Relaxed structures from a DFT study of these cases:
- B in place of one Si atom in the top plane of the Ni/Si-terminated NiSi(111) surface; axes b < a < c
- B in place of one Si atom 0.3 Å below the Ni/Si-terminated NiSi(111) surface; axes b < a < c
- B in place of one Si atom 2.5 Å below the Ni/Si-terminated NiSi(111) surface; axes b < a < c
- B in place of one Si atom 4.9 Å below the Ni/Si-terminated NiSi(111) surface; axes b < a < c

They can include metastable forms, forms that only their symmetry keeps from distorting, and reference structures, such as a clean host or a free molecule. Many lattices were held, and may come from another functional. Learned potentials proposed many of the starting structures, and made any amorphous part.

A slab (1 B, 36 Ni and 39 Si atoms), relaxed in rev-vdW-DF2 with the first 26 atoms held:
76
Lattice="10.154 0 0 -0.47 7.5943 0 0 0 24.3" pbc="T T F"
Si 8.977 0.833 5.5
Si 3.665 4.63 5.5
Ni 1.128 0.699 5.714
Ni 5.97 4.496 5.714
Si 5.958 2.223 5.849
Si 0.646 6.02 5.849
Si 3.379 1.497 5.925
Si 8.221 5.294 5.925
Ni 8.209 3.022 6.06
Ni 2.897 6.819 6.06
Si 0.36 2.887 6.274
Si 5.202 6.684 6.274
Ni 7.278 0.711 7.01
Ni 1.966 4.508 7.01
Ni 4.285 3.147 7.279
Ni 9.127 6.944 7.279
Si 1.049 0.97 8.015
Si 5.891 4.768 8.015
Ni 3.354 0.836 8.229
Ni 8.196 4.633 8.229
Si 5.605 1.635 8.44
Si 8.184 2.361 8.365
Si 0.293 5.432 8.44
Si 2.872 6.158 8.365
Ni 0.281 3.159 8.575
Ni 5.123 6.956 8.575
Si 2.584 3.022 8.781
Si 7.429 6.82 8.774
Ni 9.506 0.855 9.552
Ni 4.188 4.647 9.552
Ni 6.494 3.292 9.803
Ni 1.19 7.089 9.801
Si 3.247 1.137 10.523
Si 8.089 4.932 10.518
Ni 5.568 1.006 10.761
Ni 0.252 4.799 10.751
Si 7.82 1.782 10.95
Si 0.222 2.532 10.887
Si 5.069 6.326 10.874
Si 2.498 5.566 10.963
Ni 2.479 3.3 11.113
Ni 7.321 7.1 11.093
Si 4.793 3.175 11.32
Si 9.637 6.969 11.302
Ni 1.536 1.029 12.035
Ni 6.382 4.809 12.027
Ni 8.698 3.469 12.278
Ni 3.383 7.258 12.265
Si 5.435 1.293 13.091
Si 0.139 5.073 13.089
Ni 7.736 1.137 13.232
Ni 2.453 4.942 13.281
Si 2.408 2.66 13.448
Si 4.697 5.727 13.427
Si 7.241 6.465 13.42
Si 9.984 1.96 13.496
Ni 4.663 3.454 13.618
Ni 9.491 7.274 13.572
Si 1.649 7.119 13.74
Si 6.999 3.32 13.784
Ni 3.752 1.139 14.634
Ni 8.586 4.989 14.599
Ni 0.732 3.617 14.888
Ni 5.5 7.4 14.854
Si 7.528 1.367 15.635
B 3.549 6.953 15.567
Ni 9.946 1.352 15.726
Si 2.231 5.201 15.722
Ni 4.558 5.235 15.675
Si 9.461 6.703 15.91
Ni 1.522 7.408 15.939
Si 2.069 2.102 16.012
Si 4.472 2.972 15.978
Ni 6.672 3.635 15.967
Si 6.867 5.927 15.982
Si 8.944 3.34 16.255

A slab (1 B, 36 Ni and 39 Si atoms), relaxed in rev-vdW-DF2 with the first 26 atoms held:
76
Lattice="10.154 0 0 -0.47 7.5943 0 0 0 24.3" pbc="T T F"
Si 8.977 0.833 5.5
Si 3.665 4.63 5.5
Ni 1.128 0.699 5.714
Ni 5.97 4.496 5.714
Si 5.958 2.223 5.849
Si 0.646 6.02 5.849
Si 3.379 1.497 5.925
Si 8.221 5.294 5.925
Ni 8.209 3.022 6.06
Ni 2.897 6.819 6.06
Si 0.36 2.887 6.274
Si 5.202 6.684 6.274
Ni 7.278 0.711 7.01
Ni 1.966 4.508 7.01
Ni 4.285 3.147 7.279
Ni 9.127 6.944 7.279
Si 1.049 0.97 8.015
Si 5.891 4.768 8.015
Ni 3.354 0.836 8.229
Ni 8.196 4.633 8.229
Si 5.605 1.635 8.44
Si 8.184 2.361 8.365
Si 0.293 5.432 8.44
Si 2.872 6.158 8.365
Ni 0.281 3.159 8.575
Ni 5.123 6.956 8.575
Si 2.585 3.02 8.775
Si 7.428 6.823 8.781
Ni 4.192 4.654 9.548
Ni 9.504 0.853 9.564
Ni 6.505 3.295 9.804
Ni 1.178 7.084 9.804
Si 3.239 1.136 10.518
Si 8.091 4.939 10.524
Ni 5.564 1.008 10.738
Ni 0.254 4.799 10.763
Si 0.225 2.53 10.88
Si 5.063 6.335 10.874
Si 7.811 1.775 10.985
Si 2.507 5.58 10.957
Ni 2.476 3.298 11.094
Ni 7.317 7.105 11.106
Si 4.789 3.17 11.292
Si 9.63 6.962 11.337
Ni 1.532 1.005 12.036
Ni 6.368 4.818 12.026
Ni 8.693 3.473 12.282
Ni 3.401 7.277 12.276
Si 5.474 1.314 13.062
Si 0.135 5.046 13.104
Ni 2.438 4.918 13.228
Ni 7.778 1.171 13.32
Si 10.007 1.932 13.431
Si 2.379 2.668 13.433
Si 7.204 6.488 13.417
Si 4.664 5.73 13.459
Ni 4.655 3.473 13.564
Ni 9.524 7.226 13.638
Si 6.984 3.374 13.792
Si 1.707 7.095 13.779
Ni 3.726 1.215 14.533
Ni 8.577 5.051 14.619
Ni 5.436 7.402 14.827
Ni 0.658 3.522 14.911
Ni 9.653 1.218 15.592
B 8.864 6.874 15.596
Si 7.283 1.428 15.685
Si 2.176 5.026 15.668
Ni 4.501 5.184 15.716
Ni 0.841 7.076 15.839
Si 1.851 1.756 15.934
Si 4.476 2.934 15.907
Ni 6.642 3.717 15.975
Si 6.87 6.015 15.993
Si 3.283 7.133 16.128
Si 8.865 3.288 16.169

A slab (1 B, 36 Ni and 39 Si atoms), relaxed in rev-vdW-DF2 with the first 26 atoms held:
76
Lattice="10.154 0 0 -0.47 7.5943 0 0 0 24.3" pbc="T T F"
Si 8.977 0.833 5.5
Si 3.665 4.63 5.5
Ni 1.128 0.699 5.714
Ni 5.97 4.496 5.714
Si 5.958 2.223 5.849
Si 0.646 6.02 5.849
Si 3.379 1.497 5.925
Si 8.221 5.294 5.925
Ni 8.209 3.022 6.06
Ni 2.897 6.819 6.06
Si 0.36 2.887 6.274
Si 5.202 6.684 6.274
Ni 7.278 0.711 7.01
Ni 1.966 4.508 7.01
Ni 4.285 3.147 7.279
Ni 9.127 6.944 7.279
Si 1.049 0.97 8.015
Si 5.891 4.768 8.015
Ni 3.354 0.836 8.229
Ni 8.196 4.633 8.229
Si 5.605 1.635 8.44
Si 8.184 2.361 8.365
Si 0.293 5.432 8.44
Si 2.872 6.158 8.365
Ni 0.281 3.159 8.575
Ni 5.123 6.956 8.575
Si 2.584 3.017 8.769
Si 7.425 6.818 8.768
Ni 4.187 4.654 9.548
Ni 9.502 0.852 9.553
Ni 6.496 3.3 9.799
Ni 1.173 7.094 9.801
Si 3.23 1.128 10.542
Si 8.083 4.944 10.521
Ni 5.552 0.998 10.745
Ni 0.238 4.791 10.744
Si 7.814 1.779 10.937
Si 0.245 2.5 10.906
Si 2.482 5.576 10.932
Si 5.029 6.332 10.897
Ni 2.459 3.303 11.076
Ni 7.3 7.101 11.08
Si 4.782 3.175 11.3
Si 9.633 6.993 11.333
Ni 6.367 4.823 12.031
Ni 1.583 0.982 12.137
Ni 8.692 3.463 12.262
Ni 3.29 7.231 12.314
Si 5.402 1.276 13.053
Si 0.146 5.136 13.063
Ni 7.727 1.146 13.217
Ni 2.414 5.01 13.222
Si 2.346 2.762 13.397
Si 7.257 6.492 13.398
Si 9.972 1.941 13.465
Si 4.664 5.75 13.454
Ni 4.639 3.471 13.584
B 1.681 7.066 13.643
Ni 9.62 7.267 13.626
Si 6.968 3.313 13.755
Ni 3.58 1.139 14.387
Ni 8.543 4.977 14.505
Ni 0.644 3.628 14.836
Ni 5.518 7.4 14.832
Si 7.463 1.392 15.618
Si 2.125 5.21 15.575
Ni 1.263 7.397 15.606
Ni 9.834 1.39 15.693
Ni 4.512 5.164 15.676
Si 1.979 2.07 15.946
Si 4.336 2.911 15.898
Ni 6.569 3.587 15.93
Si 9.21 6.748 15.914
Si 6.826 5.864 15.977
Si 3.505 7.176 16.07
Si 8.855 3.385 16.214

A slab (1 B, 36 Ni and 39 Si atoms), relaxed in rev-vdW-DF2 with the first 26 atoms held:
76
Lattice="10.154 0 0 -0.47 7.5943 0 0 0 24.3" pbc="T T F"
Si 8.977 0.833 5.5
Si 3.665 4.63 5.5
Ni 1.128 0.699 5.714
Ni 5.97 4.496 5.714
Si 5.958 2.223 5.849
Si 0.646 6.02 5.849
Si 3.379 1.497 5.925
Si 8.221 5.294 5.925
Ni 8.209 3.022 6.06
Ni 2.897 6.819 6.06
Si 0.36 2.887 6.274
Si 5.202 6.684 6.274
Ni 7.278 0.711 7.01
Ni 1.966 4.508 7.01
Ni 4.285 3.147 7.279
Ni 9.127 6.944 7.279
Si 1.049 0.97 8.015
Si 5.891 4.768 8.015
Ni 3.354 0.836 8.229
Ni 8.196 4.633 8.229
Si 5.605 1.635 8.44
Si 8.184 2.361 8.365
Si 0.293 5.432 8.44
Si 2.872 6.158 8.365
Ni 0.281 3.159 8.575
Ni 5.123 6.956 8.575
Si 2.584 3.021 8.762
Si 7.442 6.847 8.808
Ni 9.549 0.82 9.631
Ni 4.193 4.662 9.552
Ni 6.495 3.298 9.799
Ni 1.1 7.077 9.84
Si 3.197 1.131 10.508
Si 8.097 4.985 10.51
Ni 5.55 1.012 10.743
Ni 0.225 4.854 10.728
Si 7.808 1.768 10.934
Si 0.173 2.592 10.864
Si 2.483 5.58 10.927
Si 5.086 6.356 10.874
Ni 2.441 3.305 11.072
B 9.675 6.944 11.187
Ni 7.476 7.102 11.16
Si 4.761 3.17 11.286
Ni 1.397 0.977 11.924
Ni 6.343 4.82 11.998
Ni 8.626 3.489 12.236
Ni 3.319 7.258 12.246
Si 0.059 5.118 12.994
Si 5.366 1.281 13.061
Ni 7.667 1.149 13.211
Ni 2.354 4.928 13.209
Ni 9.356 7.25 13.273
Si 9.908 1.939 13.392
Si 2.301 2.638 13.351
Si 4.601 5.734 13.429
Si 7.13 6.469 13.412
Ni 4.574 3.458 13.554
Si 6.903 3.311 13.742
Si 1.538 7.132 13.695
Ni 3.634 1.166 14.515
Ni 8.498 4.967 14.472
Ni 0.623 3.607 14.789
Ni 5.466 7.395 14.838
Si 7.434 1.382 15.607
Ni 9.815 1.359 15.61
Ni 4.494 5.149 15.649
Si 2.102 5.195 15.584
Si 9.269 6.724 15.754
Si 4.38 2.919 15.903
Ni 6.587 3.605 15.937
Ni 1.296 7.418 15.907
Si 1.941 2.104 15.952
Si 6.813 5.884 15.971
Si 8.861 3.364 16.153
Si 3.552 7.145 16.191
